Relaxed surfaces of MgZrMo3O12 (Pna21)

Miller indices refer to the conventional cell with roughly a = 9.6 Å, b = 9.5 Å, c = 13.2 Å. A slab's termination, or an adsorbate's site, needn't be the most stable one. Unless it was free, the lattice is the bulk crystal's, which may come from another functional.

A (010) slab with H2O added as an adsorbate (2 H, 4 Mg, 12 Mo, 49 O and 4 Zr atoms), relaxed in r2SCAN with the first 49 atoms held:
71
Lattice="9.6335 0 0 0 13.2391 0 0 0 26.1967" pbc="T T F"
O 7.071 7.82 5.896
O 5.748 12.921 6.275
O 8.829 3.495 6.461
Mo 6.898 7.543 7.558
O 5.996 6.098 7.78
Mo 5.853 13 7.949
Mo 8.672 3.445 8.138
O 8.52 7.415 8.308
O 5.77 8.934 8.294
O 7.534 12.825 8.405
O 5.157 1.37 8.493
O 6.85 3.566 8.571
O 9.268 1.87 8.702
O 4.823 11.639 8.656
O 0.017 4.752 8.827
Zr 4.494 9.8 9.445
Mg 9.295 0.026 9.462
Zr 5.139 3.18 9.478
Mg 0.338 6.646 9.462
O 0.029 11.332 10.043
O 0.698 8.603 10.094
O 4.571 4.995 10.245
O 4.037 7.89 10.23
O 2.794 10.544 10.412
O 3.607 2.249 10.528
O 1.189 0.669 10.673
O 1.897 6.037 10.678
Mo 1.073 10.157 10.761
O 7.964 0.334 11.03
Mo 3.58 6.325 10.964
O 8.651 6.393 11.023
O 6.42 2.748 11.086
O 5.621 10.123 11.155
Mo 2.392 1.484 11.612
Mo 7.208 1.484 12.085
O 0.804 10.123 12.541
O 1.603 2.748 12.61
O 3.148 0.334 12.666
Mo 8.397 6.325 12.733
O 3.834 6.393 12.673
Mo 5.889 10.157 12.936
O 6.006 0.669 13.024
O 6.713 6.037 13.019
O 8.423 2.249 13.168
O 7.611 10.544 13.285
O 9.387 4.995 13.452
O 8.853 7.89 13.466
O 5.515 8.603 13.603
O 4.845 11.332 13.654
Mg 4.383 0.072 14.179
Mg 4.997 6.603 14.23
Zr 9.416 9.817 14.191
Zr 0.426 3.197 14.253
O 4.975 4.76 14.948
O 4.447 1.877 14.993
O 2.184 3.742 15.026
O 0.078 11.631 15.029
O 0.541 1.35 15.17
O 3.549 7.285 15.426
O 0.998 8.924 15.418
O 2.805 12.737 15.351
Mo 3.932 3.473 15.573
Mo 1.121 12.967 15.761
O 9.245 4.077 16.123
H 0.151 4.939 16.3
O 1.009 6.161 16.346
Mo 2.022 7.579 16.282
H 9.239 3.575 16.945
O 3.993 3.485 17.263
O 0.961 12.922 17.435
O 2.363 8.081 17.859

A (010) slab (4 Mg, 12 Mo, 48 O and 4 Zr atoms), relaxed in r2SCAN with the first 49 atoms held:
68
Lattice="9.6335 0 0 0 13.2391 0 0 0 26.1967" pbc="T T F"
O 7.071 7.82 5.896
O 5.748 12.921 6.275
O 8.829 3.495 6.461
Mo 6.898 7.543 7.558
O 5.996 6.098 7.78
Mo 5.853 13 7.949
Mo 8.672 3.445 8.138
O 8.52 7.415 8.308
O 5.77 8.934 8.294
O 7.534 12.825 8.405
O 5.157 1.37 8.493
O 6.85 3.566 8.571
O 9.268 1.87 8.702
O 4.823 11.639 8.656
O 0.017 4.752 8.827
Zr 4.494 9.8 9.445
Mg 9.295 0.026 9.462
Zr 5.139 3.18 9.478
Mg 0.338 6.646 9.462
O 0.029 11.332 10.043
O 0.698 8.603 10.094
O 4.571 4.995 10.245
O 4.037 7.89 10.23
O 2.794 10.544 10.412
O 3.607 2.249 10.528
O 1.189 0.669 10.673
O 1.897 6.037 10.678
Mo 1.073 10.157 10.761
O 7.964 0.334 11.03
Mo 3.58 6.325 10.964
O 8.651 6.393 11.023
O 6.42 2.748 11.086
O 5.621 10.123 11.155
Mo 2.392 1.484 11.612
Mo 7.208 1.484 12.085
O 0.804 10.123 12.541
O 1.603 2.748 12.61
O 3.148 0.334 12.666
Mo 8.397 6.325 12.733
O 3.834 6.393 12.673
Mo 5.889 10.157 12.936
O 6.006 0.669 13.024
O 6.713 6.037 13.019
O 8.423 2.249 13.168
O 7.611 10.544 13.285
O 9.387 4.995 13.452
O 8.853 7.89 13.466
O 5.515 8.603 13.603
O 4.845 11.332 13.654
Mg 4.385 0.057 14.19
Zr 0.483 3.213 14.195
Mg 4.982 6.619 14.247
Zr 9.422 9.826 14.208
O 4.927 4.746 14.917
O 4.471 1.869 14.991
O 0.052 11.677 14.998
O 2.146 3.647 15.132
O 0.438 1.417 15.188
O 2.743 12.824 15.324
O 3.579 7.321 15.432
O 0.975 8.951 15.435
Mo 3.945 3.446 15.603
Mo 1.058 13.025 15.75
O 1.004 6.079 15.92
Mo 1.965 7.479 16.187
O 4.103 3.461 17.281
O 0.913 12.936 17.42
O 2.133 7.715 17.855

A (010) slab with H2O added as an adsorbate (2 H, 4 Mg, 12 Mo, 49 O and 4 Zr atoms), relaxed in HSE06+D4 with the first 49 atoms held:
71
Lattice="9.6335 0 0 0 13.2391 0 0 0 26.1967" pbc="T T F"
O 7.071 7.82 5.896
O 5.748 12.921 6.275
O 8.829 3.495 6.461
Mo 6.898 7.543 7.558
O 5.996 6.098 7.78
Mo 5.853 13 7.949
Mo 8.672 3.445 8.138
O 8.52 7.415 8.308
O 5.77 8.934 8.294
O 7.534 12.825 8.405
O 5.157 1.37 8.493
O 6.85 3.566 8.571
O 9.268 1.87 8.702
O 4.823 11.639 8.656
O 0.017 4.752 8.827
Zr 4.494 9.8 9.445
Mg 9.295 0.026 9.462
Zr 5.139 3.18 9.478
Mg 0.338 6.646 9.462
O 0.029 11.332 10.043
O 0.698 8.603 10.094
O 4.571 4.995 10.245
O 4.037 7.89 10.23
O 2.794 10.544 10.412
O 3.607 2.249 10.528
O 1.189 0.669 10.673
O 1.897 6.037 10.678
Mo 1.073 10.157 10.761
O 7.964 0.334 11.03
Mo 3.58 6.325 10.964
O 8.651 6.393 11.023
O 6.42 2.748 11.086
O 5.621 10.123 11.155
Mo 2.392 1.484 11.612
Mo 7.208 1.484 12.085
O 0.804 10.123 12.541
O 1.603 2.748 12.61
O 3.148 0.334 12.666
Mo 8.397 6.325 12.733
O 3.834 6.393 12.673
Mo 5.889 10.157 12.936
O 6.006 0.669 13.024
O 6.713 6.037 13.019
O 8.423 2.249 13.168
O 7.611 10.544 13.285
O 9.387 4.995 13.452
O 8.853 7.89 13.466
O 5.515 8.603 13.603
O 4.845 11.332 13.654
Mg 4.378 0.077 14.181
Zr 0.421 3.198 14.239
Mg 4.989 6.607 14.235
Zr 9.425 9.812 14.181
O 4.933 4.757 14.942
O 4.458 1.883 14.99
O 2.183 3.692 15.019
O 0.092 11.624 15.008
O 0.52 1.338 15.127
O 2.777 12.761 15.338
O 3.542 7.307 15.407
O 0.993 8.909 15.391
Mo 3.924 3.459 15.565
Mo 1.103 12.975 15.731
O 9.264 4.089 16.106
H 0.17 4.945 16.286
O 1.037 6.164 16.325
Mo 2.024 7.583 16.254
H 9.232 3.591 16.926
O 3.978 3.475 17.242
O 0.932 12.943 17.391
O 2.354 8.099 17.814
